Relaxed point defects in PbTiO3 (Pm-3m)

Each is one defect in a periodic cell, named by the atoms that it adds and removes. Nearby atoms may have rearranged, and its site needn't be the most stable one. Unless it was free, the lattice is the bulk crystal's, which may come from another functional.

One O vacancy (O47Pb16Ti16), relaxed in HSE06:
79
Lattice="-7.8453 -7.8453 0 0 7.8453 7.8453 -7.8453 0 -7.8453" pbc="T T T"
O -13.748 -5.884 -7.818
O -13.748 -7.818 -5.884
Ti -13.498 -5.884 -5.884
O -13.748 -3.95 -5.884
Ti -9.808 -1.952 -5.884
O -7.845 -1.882 -5.884
Pb -7.845 0.179 -4.102
O -13.748 -5.884 -3.95
O -9.873 -1.976 -3.919
O -13.663 -1.947 -3.919
Pb -11.735 -3.801 -3.801
Pb -11.8 -0.121 -3.801
Ti -9.808 -5.884 -1.952
O -9.873 -3.919 -1.976
Ti -13.805 -1.961 -1.961
O -11.768 -1.961 -1.961
Ti -9.731 -1.961 -1.961
O -7.845 -1.961 -1.961
Ti -5.96 -1.961 -1.961
O -3.923 -1.961 -1.961
O -13.663 -0.004 -1.976
O -2.028 -0.004 -1.976
Ti -9.808 1.961 -1.971
O -7.845 1.961 -2.041
Ti -5.883 1.961 -1.971
O -3.923 1.961 -1.961
O -7.845 -5.884 -1.882
O -13.663 -3.919 -1.947
O -9.873 -0.004 -1.947
O -5.818 -0.004 -1.947
Pb -11.8 -3.801 -0.121
Pb -11.735 -0.121 -0.121
Pb -3.955 -0.121 -0.121
O -13.663 -1.976 -0.004
O -2.028 -1.976 -0.004
O -9.873 -1.947 -0.004
O -5.818 -1.947 -0.004
O -9.708 1.961 -0.007
O -5.982 1.961 -0.007
O -1.942 1.961 0.028
Pb -7.845 0.051 0.051
Pb -7.845 3.872 0.051
Pb -7.845 -4.102 0.179
Pb 0 0.179 0.179
Ti -9.808 -1.971 1.961
O -7.845 -2.041 1.961
Ti -5.883 -1.971 1.961
O -3.923 -1.961 1.961
O -9.708 -0.007 1.961
O -5.982 -0.007 1.961
O -1.942 0.028 1.961
O -11.697 1.961 1.961
Ti -9.775 1.961 1.961
O -7.845 1.961 1.961
Ti -5.915 1.961 1.961
O -3.993 1.961 1.961
Ti -2.193 1.961 1.961
O -9.708 3.93 1.961
O -5.982 3.93 1.961
O -1.942 3.895 1.961
Ti -5.883 5.893 1.961
O -3.923 5.884 1.961
Pb 0 3.744 3.744
Pb -7.845 0.051 3.872
O -9.708 1.961 3.93
O -5.982 1.961 3.93
O -1.942 1.961 3.895
Pb -7.845 3.872 3.872
O -5.818 5.87 3.926
O -2.028 5.898 3.926
Pb -3.955 4.044 4.044
Pb -3.89 7.724 4.044
Ti -5.883 1.961 5.893
O -3.923 1.961 5.884
O -5.818 3.926 5.87
O -2.028 3.926 5.898
Ti -1.885 5.884 5.884
O 0 5.884 5.884
Pb -3.89 4.044 7.724

Al in place of one Ti atom (AlO36Pb12Ti11, charge -1), loosely relaxed in r2SCAN:
60
Lattice="3.9351 7.8702 3.9351 3.9351 3.9351 -7.8702 -3.9351 7.8702 -3.9351" pbc="T T T"
Pb 0.144 11.88 -11.657
Ti 2.028 9.901 -9.774
O 1.892 9.808 -7.915
O 1.894 13.735 -7.929
Pb 0.199 11.945 -7.782
Pb 4.03 11.94 -7.769
Pb 4.047 15.796 -7.751
Pb 4.097 7.939 -7.703
Pb 0.142 7.964 -7.727
O 3.946 5.871 -5.957
O 1.917 7.844 -5.989
O 3.895 9.795 -5.966
O 1.914 11.78 -5.976
O 3.901 13.741 -5.976
O 1.907 15.724 -5.976
O 3.892 17.682 -5.973
O -0.039 9.782 -5.945
Ti 2.027 13.809 -5.864
Ti 2.067 5.953 -5.826
Ti 5.958 9.848 -5.844
Ti -1.893 9.889 -5.799
Ti 2.035 9.884 -5.827
Ti 5.97 13.803 -5.832
O 1.927 5.848 -3.974
O 1.911 9.804 -3.976
O 5.837 9.802 -3.975
O 1.921 13.747 -3.983
O 5.846 13.731 -3.971
O -2.021 9.807 -3.923
Pb 0.134 4.026 -3.786
Pb 4.137 7.911 -3.844
Pb 4.064 11.882 -3.796
Pb 0.082 8.007 -3.734
Pb 0.085 11.843 -3.728
O 1.882 3.91 -2.019
O -0.043 5.872 -2.047
O 3.895 5.872 -2.024
O 1.896 7.846 -2.023
O -2.027 7.888 -2.027
O -0.057 9.801 -2.04
O 3.889 9.811 -2.019
O 1.899 11.79 -2.033
O 5.844 11.789 -2.044
O -0.039 13.738 -2.039
O 3.909 13.73 -2.033
O 1.894 15.724 -2.03
Ti 2.042 5.949 -1.898
Al -1.941 9.858 -1.941
Ti 2.004 9.874 -1.907
Ti 5.955 9.883 -1.888
Ti 2.043 13.818 -1.911
O 1.906 5.861 -0.041
O 1.9 9.804 -0.037
O 5.842 9.797 -0.026
O 1.9 13.747 -0.044
Pb 4.07 7.951 0.138
O 1.906 3.892 1.905
O 1.905 7.845 1.901
O 3.9 9.797 1.909
O 1.9 11.789 1.896

Al in place of one Ti atom (AlO36Pb12Ti11, charge +1), loosely relaxed in r2SCAN:
60
Lattice="3.9351 7.8702 3.9351 3.9351 3.9351 -7.8702 -3.9351 7.8702 -3.9351" pbc="T T T"
Ti 1.887 9.74 -9.884
O 2.028 7.898 -9.771
O 0.047 9.92 -9.792
O 1.946 11.982 -9.843
O 0.712 12.873 -9.831
Pb 3.815 7.803 -7.95
O 2.072 9.905 -7.859
O 2.123 13.864 -7.877
O 2.178 5.894 -7.778
O -1.893 9.847 -7.818
Pb -0.194 11.705 -7.846
Pb 3.82 11.726 -7.835
Pb 3.803 15.745 -7.835
Ti 1.926 9.778 -5.964
Ti 5.822 9.761 -5.959
Ti 1.898 13.772 -6.015
Ti 1.755 5.886 -5.914
O -0.002 6.001 -5.87
O 2.203 7.844 -5.889
O 5.802 7.852 -5.869
Ti -2.064 9.81 -5.864
O 0.082 9.812 -5.867
O 3.974 9.946 -5.881
O 2.025 11.841 -5.86
Ti 5.836 13.704 -5.933
O 0.045 13.844 -5.877
O 2.09 15.775 -5.865
O 1.998 3.977 -5.819
O -1.947 7.892 -5.828
O 3.995 13.791 -5.806
Pb -0.115 11.794 -4.109
O 2.13 5.961 -3.961
Pb -0.235 7.915 -4.014
Pb 7.699 11.729 -4.019
Pb 3.75 11.755 -4.047
Pb 3.691 15.726 -4.008
O -1.926 5.925 -3.909
Pb 3.783 7.914 -3.906
O 2.075 9.846 -3.915
O 5.944 9.86 -3.905
O -1.826 9.957 -3.914
O 2.017 13.837 -3.899
O 2.017 4.007 -1.957
Ti 1.867 5.922 -2.029
O -0.001 6.077 -1.985
Ti 1.896 9.842 -2.008
O 0.053 9.942 -1.96
Ti 5.828 9.864 -1.987
Al -1.743 10.012 -1.988
O -0.01 13.709 -1.96
Ti 1.834 13.732 -2.023
O 0.034 2.035 -1.932
O 2.049 7.916 -1.929
O 3.982 9.85 -1.891
O 2.097 11.833 -1.945
Pb 3.796 7.818 -0.098
Pb 3.776 11.694 -0.059
O 1.996 5.942 0.002
O 2.016 9.904 0.037
O 2.041 7.892 1.967

Al in place of one Ti atom (AlO36Pb12Ti11, charge +3), loosely relaxed in r2SCAN:
60
Lattice="3.9351 7.8702 3.9351 3.9351 3.9351 -7.8702 -3.9351 7.8702 -3.9351" pbc="T T T"
O 0.789 12.472 -10.182
Ti 1.938 9.618 -9.784
O 0.062 9.734 -9.57
O 2.031 13.68 -7.96
O 2.121 10.02 -7.882
Pb -0.098 11.681 -7.872
Pb 3.852 15.776 -7.9
O 2.076 5.712 -7.787
Ti 1.907 13.707 -6.098
O 4.117 5.915 -5.954
Ti 1.981 9.763 -5.975
Ti 5.825 13.683 -5.968
O 2 15.748 -5.955
Ti 1.849 5.835 -5.926
O 2.081 7.855 -5.937
O 0.09 9.924 -5.937
O 5.878 11.787 -5.876
O 0.037 13.737 -5.877
O 3.989 13.837 -5.878
O -1.754 7.883 -5.843
Ti -1.916 9.75 -5.834
O 4.007 9.832 -5.773
O 2.113 11.826 -5.834
O 2.053 3.955 -5.668
O 0.004 5.854 -5.744
Pb 3.861 11.716 -4.054
Pb 0.009 11.757 -4.105
Pb -0.082 7.792 -3.973
Pb 3.757 15.669 -4.019
O 2.076 6.024 -3.918
Pb 3.771 7.862 -3.888
O 1.989 9.848 -3.909
O -1.748 10.046 -3.896
O 2.038 13.814 -3.893
O 6.21 10.078 -3.845
O -2.19 6.31 -3.731
Ti 1.877 5.86 -2.05
Ti 1.953 13.73 -2.077
O 1.866 3.963 -2.008
O -0.03 6.128 -2.016
Ti 1.875 9.801 -2.014
O 4.006 9.915 -1.995
Al -1.808 10.06 -2.002
O -1.769 3.883 -1.905
O 2.126 7.904 -1.926
O 0.001 9.68 -1.899
Ti 5.895 9.827 -1.928
O 0.048 14.016 -1.947
O 1.903 11.841 -1.836
O -1.778 11.87 -1.825
O 0.081 1.677 -1.664
Pb 3.886 7.806 -0.157
Pb 3.946 11.65 -0.155
Pb 0.032 3.714 -0.068
O 1.961 5.898 0.007
Pb -0.004 7.81 -0.02
O 2.12 9.817 0.05
O 5.852 9.802 0.084
Ti 1.915 5.854 1.85
Pb 3.814 7.714 3.617

Al in place of one Ti atom (AlO36Pb12Ti11, charge +2, atomic moments summing to 0.9 μB), loosely relaxed in r2SCAN:
60
Lattice="3.9351 7.8702 3.9351 3.9351 3.9351 -7.8702 -3.9351 7.8702 -3.9351" pbc="T T T"
Ti 1.891 9.735 -9.882
O 0.772 12.717 -9.862
O 2.014 7.886 -9.758
O 0.056 9.934 -9.792
Pb 3.815 7.814 -7.949
O 2.066 9.916 -7.857
O 2.091 13.849 -7.905
O 2.205 5.874 -7.772
O -1.877 9.848 -7.815
Pb -0.238 11.685 -7.82
Pb 3.826 11.72 -7.826
Pb 3.798 15.751 -7.842
Ti 1.92 9.793 -5.965
Ti 5.816 9.753 -5.969
Ti 1.889 13.774 -6.036
Ti 1.746 5.899 -5.91
O -0.01 6.013 -5.868
O 2.207 7.846 -5.903
O 5.776 7.848 -5.864
O 0.077 9.808 -5.857
O 3.975 9.963 -5.885
O 2.016 11.845 -5.865
Ti 5.83 13.724 -5.943
O 0.046 13.852 -5.881
O 2.096 15.782 -5.879
O 2.023 3.989 -5.812
O -1.98 7.898 -5.802
Ti -2.07 9.815 -5.834
O 3.99 13.78 -5.818
Pb 7.632 11.708 -4.055
Pb -0.103 11.797 -4.118
O 2.137 5.97 -3.966
Pb -0.217 7.905 -4.022
Pb 3.744 11.767 -4.045
Pb 3.681 15.735 -4.01
O -1.933 5.928 -3.902
Pb 3.78 7.926 -3.912
O 2.08 9.847 -3.915
O 5.963 9.897 -3.904
O -1.853 9.961 -3.894
O 2.006 13.843 -3.897
O 2.035 4.004 -1.963
Ti 1.87 5.932 -2.029
O 0.008 6.055 -1.982
O -1.915 8.008 -1.976
Ti 1.893 9.846 -2.009
Ti 5.827 9.869 -1.977
Al -1.74 10.012 -1.99
O 0.053 9.954 -1.964
Ti 1.832 13.739 -2.023
O 0.035 2.046 -1.933
O 2.043 7.918 -1.928
O 3.989 9.86 -1.888
O 2.092 11.839 -1.94
O -0.015 13.708 -1.943
Pb 3.8 7.828 -0.089
Pb 3.784 11.707 -0.063
O 2.003 5.939 0.005
O 2.015 9.908 0.037
O 2.072 7.895 1.983

One interstitial H atom (HO36Pb12Ti12, charge +1), loosely relaxed in r2SCAN:
61
Lattice="3.9351 7.8702 3.9351 3.9351 3.9351 -7.8702 -3.9351 7.8702 -3.9351" pbc="T T T"
Ti 1.9 9.82 -9.894
O 2.012 11.858 -9.783
O 1.992 15.755 -9.785
O 0.032 9.851 -9.75
Pb 3.849 11.679 -7.95
O 1.974 5.974 -7.832
O -1.922 9.906 -7.814
O 2.048 9.892 -7.828
O 2.003 13.85 -7.845
Pb -0.12 11.585 -7.749
Ti 1.811 5.874 -5.972
Ti 1.923 13.736 -5.986
Ti 5.835 13.741 -5.963
H 3.91 4.975 -5.886
O 3.982 5.93 -5.908
Ti -2.041 9.777 -5.93
Ti 1.941 9.76 -5.948
O 0.053 9.903 -5.874
O 2.033 11.846 -5.85
O 3.957 13.857 -5.867
O 2.075 3.991 -5.849
O -0.008 5.938 -5.83
O -1.911 7.896 -5.831
O 2.052 7.884 -5.839
O 3.965 9.894 -5.836
O 5.939 11.844 -5.826
O 0.033 13.823 -5.839
O 1.994 15.791 -5.821
Pb -0.059 11.744 -4.084
Pb 3.854 11.717 -4.089
Pb 3.802 15.669 -4.08
Pb 3.854 7.749 -3.988
Pb -0.122 7.76 -4.027
O -1.935 5.961 -3.893
O 2.031 5.959 -3.91
O -1.846 9.888 -3.902
O 2.016 9.892 -3.9
O 5.96 9.873 -3.895
O 2.02 13.816 -3.895
Ti 1.909 5.866 -2.044
Ti -1.822 9.808 -2.032
Ti 1.987 9.794 -2.035
Ti 5.873 9.83 -2.035
Ti 1.9 13.709 -2.046
O 0.033 2.002 -1.873
O -1.878 3.977 -1.912
O 2.037 3.97 -1.909
O 0.04 5.985 -1.919
O 2.059 7.914 -1.914
O 0.057 9.892 -1.895
O 3.972 9.93 -1.922
O 2 11.835 -1.885
O 0.01 13.823 -1.914
Pb -0.137 3.847 -0.143
Pb 3.851 7.771 -0.137
Pb -0.066 11.744 -0.072
Pb 3.812 11.717 -0.075
O 2.001 5.961 0.034
O 2.04 9.892 0.045
Ti 1.906 5.833 1.887
Pb 3.813 7.73 3.697

One interstitial H atom (HO36Pb12Ti12, charge -1), loosely relaxed in r2SCAN:
61
Lattice="3.9351 7.8702 3.9351 3.9351 3.9351 -7.8702 -3.9351 7.8702 -3.9351" pbc="T T T"
Ti 1.893 9.786 -9.841
O 0.056 9.895 -9.798
Ti 1.892 13.774 -9.823
O 2.052 7.835 -9.629
Pb 3.76 7.853 -7.87
Pb -0.188 11.815 -7.876
Pb 3.729 11.809 -7.871
O 2.043 13.752 -7.886
Pb 3.774 15.76 -7.901
O 2.016 5.894 -7.826
O 2.115 9.877 -7.833
O 2.017 3.99 -5.91
Ti 1.876 5.903 -5.905
O 4.001 5.896 -5.916
O 2.118 7.887 -5.898
Ti -2.042 9.85 -5.944
O 0.06 9.812 -5.91
Ti 1.89 9.831 -5.918
O 4.011 9.882 -5.863
Ti 5.826 9.864 -5.895
O 2.055 11.815 -5.894
O 0.07 13.829 -5.859
Ti 1.895 13.772 -5.857
O 3.991 13.764 -5.922
Ti 5.823 13.788 -5.904
O 2.081 15.773 -5.854
O 0.024 6.015 -5.787
H -2.019 7.27 -4.531
O 2.052 2.171 -3.977
O -1.848 9.795 -3.971
O 2.105 13.748 -3.951
Pb 3.766 15.715 -3.97
O 2.108 5.928 -3.919
Pb 3.732 7.883 -3.918
Pb -0.121 7.965 -3.864
O 2.065 9.835 -3.93
O 6.03 9.84 -3.926
Pb -0.183 11.836 -3.926
Pb 3.693 11.834 -3.916
Pb 7.662 11.838 -3.913
O 1.97 15.871 -2.45
O 0.058 5.882 -1.98
Ti 1.89 5.921 -1.969
O -1.831 7.842 -2.009
O 2.041 7.886 -1.959
O 3.995 9.822 -1.965
Ti 5.832 9.84 -1.962
O 0.06 9.854 -1.962
Ti 1.904 9.889 -1.965
O -1.865 11.808 -1.99
O 2.109 11.798 -2.009
O 0.054 2.027 -1.925
O 2.128 3.979 -1.934
O 0.082 13.795 -1.931
Ti 1.913 13.907 -1.833
O 2.068 5.919 0.021
Pb 3.782 7.851 0.009
O 2.063 9.913 0.025
Pb 3.787 11.772 -0.033
O 1.973 13.282 0.124
O 2.106 7.889 1.976

N in place of one O atom (NO35Pb12Ti12, charge -1), loosely relaxed in r2SCAN:
60
Lattice="3.9351 7.8702 3.9351 3.9351 3.9351 -7.8702 -3.9351 7.8702 -3.9351" pbc="T T T"
Ti 1.87 13.757 -9.897
O 2.016 7.885 -9.741
O 0.029 9.878 -9.725
O 2.056 11.807 -9.724
Pb -0.067 11.811 -8.097
O 1.953 5.948 -7.83
O -1.952 9.865 -7.808
O 2.038 9.853 -7.811
O 2.043 13.809 -7.81
Ti 1.977 5.883 -5.987
Ti -2.008 9.826 -5.976
Ti 1.91 9.827 -5.978
Ti 1.92 13.748 -5.971
O 1.969 3.939 -5.802
O -0.002 5.934 -5.775
N 3.943 5.941 -5.838
O -1.91 7.897 -5.807
O 1.962 7.907 -5.799
O 3.979 9.835 -5.803
O 0.031 9.89 -5.838
O 2.058 11.825 -5.824
O 5.947 11.819 -5.791
O 0.041 13.796 -5.83
O 3.972 13.807 -5.832
O 2.027 15.754 -5.796
Pb -0.09 7.813 -4.111
Pb 3.846 7.781 -4.144
Pb -0.116 11.737 -4.079
Pb 3.855 11.758 -4.106
Pb 3.852 15.689 -4.099
O -1.938 5.943 -3.866
O 1.983 5.924 -3.865
O -1.851 9.873 -3.892
O 2.006 9.89 -3.886
O 5.969 9.858 -3.88
O 2.039 13.799 -3.885
Ti -2.017 5.877 -2.033
Ti 1.906 5.88 -2.03
Ti 1.933 9.813 -2.047
Ti 5.859 9.811 -2.043
Ti 1.95 13.752 -2.044
O 2.011 3.955 -1.858
O 0.03 5.933 -1.879
O 2.033 7.882 -1.87
O 3.977 9.858 -1.886
O -1.856 11.837 -1.887
O 2.02 11.823 -1.859
O 0.044 13.818 -1.884
O 0.031 1.986 -1.819
O 0.081 9.859 -1.843
Pb -0.098 7.847 -0.178
Pb 3.847 7.832 -0.18
Pb -0.074 11.756 -0.184
Pb 3.87 11.79 -0.206
Pb -0.085 3.857 -0.137
O 2.032 5.94 0.058
O 2.06 9.849 0.062
Ti 1.934 5.888 1.895
Ti 1.919 9.821 1.892
Pb 3.881 7.839 3.765

N in place of one O atom (NO35Pb12Ti12, charge +1, atomic moments summing to 1.5 μB), loosely relaxed in r2SCAN:
60
Lattice="3.9351 7.8702 3.9351 3.9351 3.9351 -7.8702 -3.9351 7.8702 -3.9351" pbc="T T T"
Ti 2.02 9.886 -9.777
O 1.84 11.788 -9.847
O 1.967 9.727 -7.91
O 1.877 13.781 -7.911
Pb 0.086 7.981 -7.787
Pb 0.115 11.853 -7.727
Pb 4.051 11.886 -7.736
Pb 4.05 15.808 -7.741
N 3.914 5.94 -5.986
O -0.036 9.851 -6.021
O 1.96 11.771 -6.035
O 3.903 13.785 -6.008
O 1.842 7.839 -5.91
O 3.907 9.729 -5.915
O 5.778 11.776 -5.913
O -0.037 13.658 -5.927
O 1.841 15.711 -5.923
O 3.9 17.616 -5.901
Ti 1.844 5.943 -5.837
Ti -1.917 9.867 -5.832
Ti 2.022 9.865 -5.842
Ti 5.951 9.869 -5.843
Ti 2.03 13.816 -5.85
Ti 5.957 13.805 -5.823
O 1.948 5.802 -3.977
O -1.965 9.734 -3.964
O 5.906 9.75 -3.976
O 1.877 9.851 -3.981
O 1.948 13.672 -3.979
O 5.804 13.785 -3.964
Pb -3.813 7.879 -3.871
Pb 4.03 11.858 -3.856
Pb 0.084 3.968 -3.774
Pb 0.116 7.963 -3.804
Pb 4.043 7.973 -3.794
Pb 0.118 11.889 -3.839
O -0.044 5.918 -2.079
O 1.997 7.837 -2.097
O 3.917 9.857 -2.096
O -1.958 11.773 -2.087
O 5.915 11.792 -2.091
O -0.041 13.798 -2.087
O 1.945 15.715 -2.081
O 1.83 3.9 -1.971
O 0.024 9.705 -1.988
O 1.84 11.782 -1.977
O 3.861 13.662 -1.981
Ti 2.029 5.95 -1.928
Ti -1.833 9.882 -1.9
Ti 2.035 9.889 -1.903
Ti 5.956 9.899 -1.908
Ti 1.965 13.811 -1.921
O 1.848 5.894 -0.047
O 1.983 9.743 -0.039
O 5.792 9.847 -0.041
O 1.822 13.811 -0.04
Pb 0.131 4.076 0.054
Pb 4.044 7.967 0.101
O 1.967 11.778 1.839
O 3.901 9.743 1.969

N in place of one O atom (NO35Pb12Ti12, charge +3), loosely relaxed in r2SCAN:
60
Lattice="3.9351 7.8702 3.9351 3.9351 3.9351 -7.8702 -3.9351 7.8702 -3.9351" pbc="T T T"
Ti 1.9 9.695 -9.878
O 1.95 11.858 -9.853
N 0.789 12.454 -9.873
O 0.047 9.795 -9.782
Pb 3.812 7.853 -7.951
O 2.059 9.916 -7.864
O 1.99 13.8 -7.892
O 2.178 5.867 -7.766
O -1.873 9.85 -7.817
Pb -0.294 11.741 -7.78
Pb 3.865 11.759 -7.843
Pb 3.808 15.877 -7.84
Ti 1.916 9.838 -5.98
Ti 1.889 13.806 -6.013
Ti 5.818 13.762 -5.965
Ti 1.749 5.918 -5.92
O 2.166 7.85 -5.887
Ti -2.076 9.822 -5.89
O 3.97 9.957 -5.875
O 2.04 15.757 -5.87
O 2.002 3.974 -5.801
O -0.015 5.999 -5.832
O -1.957 7.895 -5.793
O 5.81 7.917 -5.846
O 0.066 9.805 -5.838
O 2.005 11.829 -5.847
O 0.038 13.783 -5.839
O 3.975 13.765 -5.85
Pb -0.051 11.895 -4.157
Pb -0.114 7.921 -4.085
Pb 7.603 11.776 -4.094
O 2.152 5.943 -3.966
Pb 3.738 11.821 -4.04
Pb 3.704 15.769 -4.019
O -1.964 5.92 -3.877
Pb 3.775 7.964 -3.922
O 2.071 9.841 -3.902
O -1.904 9.931 -3.888
O 5.996 9.905 -3.896
O 2.006 13.809 -3.883
O 2.04 3.977 -1.961
O 0.013 6.017 -1.977
Ti 1.865 5.961 -2.038
Ti 1.953 9.878 -2.018
Ti 5.849 9.901 -1.996
Ti -1.759 10.045 -2.013
Ti 1.835 13.776 -2.014
O 0.035 1.99 -1.909
O -1.879 3.915 -1.879
O 2.073 7.893 -1.942
O 3.99 9.847 -1.89
O 0.084 9.852 -1.931
O 2.07 11.832 -1.905
O -0.013 13.748 -1.92
Pb 3.832 7.88 -0.137
Pb 3.793 11.758 -0.089
O 1.984 5.953 0.007
O 2.036 9.859 0.043
Ti 1.879 5.931 1.879
O 2.064 7.896 2.025

N in place of one O atom (NO35Pb12Ti12, atomic moments summing to 0.7 μB), loosely relaxed in r2SCAN:
60
Lattice="3.9351 7.8702 3.9351 3.9351 3.9351 -7.8702 -3.9351 7.8702 -3.9351" pbc="T T T"
O 2.027 7.888 -9.73
O 0.036 9.893 -9.741
Pb -0.08 11.747 -8.076
O 2.029 5.935 -7.806
O -1.922 9.868 -7.814
O 2.025 9.863 -7.813
O 2.009 13.808 -7.826
Ti 1.911 5.876 -5.976
Ti -2.006 9.823 -5.977
Ti 1.909 9.821 -5.975
Ti 1.931 13.755 -5.982
O 1.957 3.933 -5.804
O -0.003 5.934 -5.788
N 3.959 5.925 -5.804
O -1.907 7.9 -5.801
O 1.951 7.904 -5.79
O 3.977 9.821 -5.811
O 0.025 9.897 -5.811
O 2.045 11.827 -5.817
O 5.954 11.824 -5.787
O 0.041 13.784 -5.82
O 3.977 13.806 -5.818
O 2.034 15.755 -5.802
Pb 3.862 7.85 -4.161
Pb -0.071 7.822 -4.111
Pb -0.082 11.783 -4.1
Pb 3.858 11.762 -4.112
Pb 3.86 15.699 -4.107
O -1.926 5.93 -3.875
O 2.021 5.918 -3.887
O -1.92 9.867 -3.866
O 2.024 9.883 -3.885
O 5.965 9.856 -3.882
O 2.025 13.799 -3.885
Ti -1.995 5.889 -2.04
Ti 1.936 5.889 -2.046
Ti -1.942 9.813 -2.03
Ti 1.949 9.815 -2.046
Ti 5.855 9.815 -2.047
Ti 1.936 13.755 -2.045
O 0.038 1.993 -1.856
O 2.016 3.956 -1.854
O 0.045 5.908 -1.873
O -1.851 7.869 -1.864
O 2.027 7.878 -1.882
O 3.968 9.842 -1.879
O -1.839 11.839 -1.881
O 2.021 11.822 -1.864
O 0.042 13.826 -1.874
O 0.069 9.857 -1.848
Pb -0.063 3.921 -0.18
Pb -0.064 7.817 -0.157
Pb 3.858 7.833 -0.168
Pb -0.051 11.782 -0.166
Pb 3.865 11.767 -0.177
O 2.035 5.944 0.054
O 2.049 9.852 0.06
Ti 1.947 5.881 1.895
Ti 1.93 9.819 1.894
Pb 3.875 7.827 3.77

N in place of one O atom (NO35Pb12Ti12, charge +2, atomic moments summing to 0.8 μB), loosely relaxed in r2SCAN:
60
Lattice="3.9351 7.8702 3.9351 3.9351 3.9351 -7.8702 -3.9351 7.8702 -3.9351" pbc="T T T"
Ti 1.897 9.736 -9.883
O 0.039 9.838 -9.785
O 1.928 11.892 -9.838
N 0.756 12.616 -9.825
O 2.039 7.874 -9.75
Pb 3.803 7.852 -7.963
O 2.061 9.899 -7.855
Pb 3.84 11.773 -7.872
O 2.052 13.823 -7.859
O 2.171 5.875 -7.766
O -1.889 9.825 -7.816
Pb -0.244 11.731 -7.792
Pb 3.8 15.86 -7.839
Ti 1.923 9.816 -5.972
Ti 1.902 13.804 -5.999
Ti 5.826 13.754 -5.957
Ti 1.756 5.903 -5.92
O 2.177 7.839 -5.878
Ti -2.078 9.826 -5.912
O 3.964 9.941 -5.869
O 1.968 3.959 -5.795
O -0.008 5.996 -5.839
O -1.955 7.884 -5.804
O 5.799 7.919 -5.849
O 0.069 9.788 -5.835
O 2.013 11.824 -5.832
O 0.041 13.79 -5.83
O 3.981 13.776 -5.819
O 2.057 15.755 -5.848
Pb -0.064 11.898 -4.162
Pb -0.15 7.923 -4.071
Pb 3.755 11.819 -4.055
Pb 7.662 11.775 -4.082
O 2.148 5.935 -3.96
Pb 3.717 15.758 -4.015
O -1.956 5.89 -3.893
Pb 3.787 7.956 -3.935
O 2.08 9.827 -3.901
O -1.885 9.928 -3.908
O 5.964 9.864 -3.895
O 2.015 13.807 -3.885
Ti 1.868 5.945 -2.04
O 0.006 6.037 -1.985
Ti 1.959 9.871 -2.017
Ti 5.846 9.902 -2.005
Ti -1.76 10.05 -2.026
Ti 1.836 13.769 -2.017
O 0.028 2.004 -1.925
O 2.012 3.978 -1.94
O 2.075 7.888 -1.93
O 0.099 9.842 -1.935
O 3.985 9.825 -1.878
O 2.091 11.823 -1.929
O -0.013 13.706 -1.944
Pb 3.826 7.878 -0.141
Pb 3.787 11.76 -0.077
O 1.978 5.936 0.004
O 2.028 9.883 0.046
Ti 1.875 5.946 1.874
O 2.028 7.896 1.982

One O vacancy (O47Pb16Ti16), relaxed in r2SCAN:
79
Lattice="-7.8703 -7.8703 0 0 7.8703 7.8703 -7.8703 0 -7.8703" pbc="T T T"
Ti -13.58 -5.903 -5.903
O -11.822 -5.903 -5.903
O -9.878 -3.946 -5.903
Ti -9.825 -1.936 -5.903
O -9.633 0.05 -5.903
O -6.108 0.05 -5.903
O -9.633 1.968 -3.985
O -6.108 1.968 -3.985
O -9.878 -5.903 -3.946
Pb -11.648 -3.883 -3.883
Pb -7.87 -3.908 -3.908
O -9.849 -1.988 -3.937
Pb -7.87 -0.034 -3.901
O -9.849 -3.937 -1.988
Ti -13.779 -1.968 -1.968
O -11.805 -1.968 -1.968
Ti -9.832 -1.968 -1.968
O -7.87 -1.968 -1.968
Ti -5.908 -1.968 -1.968
O -3.935 -1.968 -1.968
Ti -9.825 1.968 -1.999
Ti -5.916 1.968 -1.999
O -3.935 1.968 -1.968
Ti -9.825 -5.903 -1.936
O -9.849 0.002 -1.947
O -5.892 0.002 -1.947
O -7.87 1.968 -1.876
O -9.849 3.933 -1.947
O -5.892 3.933 -1.947
Pb -11.648 -0.052 -0.052
Pb -4.093 -0.052 -0.052
Pb -11.648 3.987 -0.052
Pb -4.093 3.987 -0.052
Pb -7.87 -3.901 -0.034
O -9.849 -1.947 0.002
O -5.892 -1.947 0.002
Pb -7.87 -0.027 -0.027
O -9.878 1.968 0.011
O -5.863 1.968 0.011
Pb -7.87 3.962 -0.027
O -9.849 5.882 0.002
O -5.892 5.882 0.002
O -9.633 -5.903 0.05
O -6.108 -5.903 0.05
O -9.633 -3.985 1.968
O -6.108 -3.985 1.968
Ti -9.825 -1.999 1.968
Ti -5.916 -1.999 1.968
O -3.935 -1.968 1.968
O -7.87 -1.876 1.968
O -9.878 0.011 1.968
O -5.863 0.011 1.968
Ti -9.773 1.968 1.968
O -7.87 1.968 1.968
Ti -5.967 1.968 1.968
O -3.918 1.968 1.968
Ti -2.161 1.968 1.968
O -5.863 3.924 1.968
O -7.87 5.811 1.968
Ti -5.916 5.935 1.968
O -3.935 5.903 1.968
O -9.849 -1.947 3.933
O -5.892 -1.947 3.933
O -5.863 1.968 3.924
O -5.892 5.882 3.933
Pb -11.648 -0.052 3.987
Pb -4.093 -0.052 3.987
Pb -7.87 -0.027 3.962
Pb -4.093 3.987 3.987
Pb 0 3.969 3.969
O -7.87 1.968 5.811
O -9.849 0.002 5.882
O -5.892 0.002 5.882
Ti -5.916 1.968 5.935
O -3.935 1.968 5.903
O -5.892 3.933 5.882
Ti -1.962 5.903 5.903
O 0 5.903 5.903
Pb 0 7.836 7.836
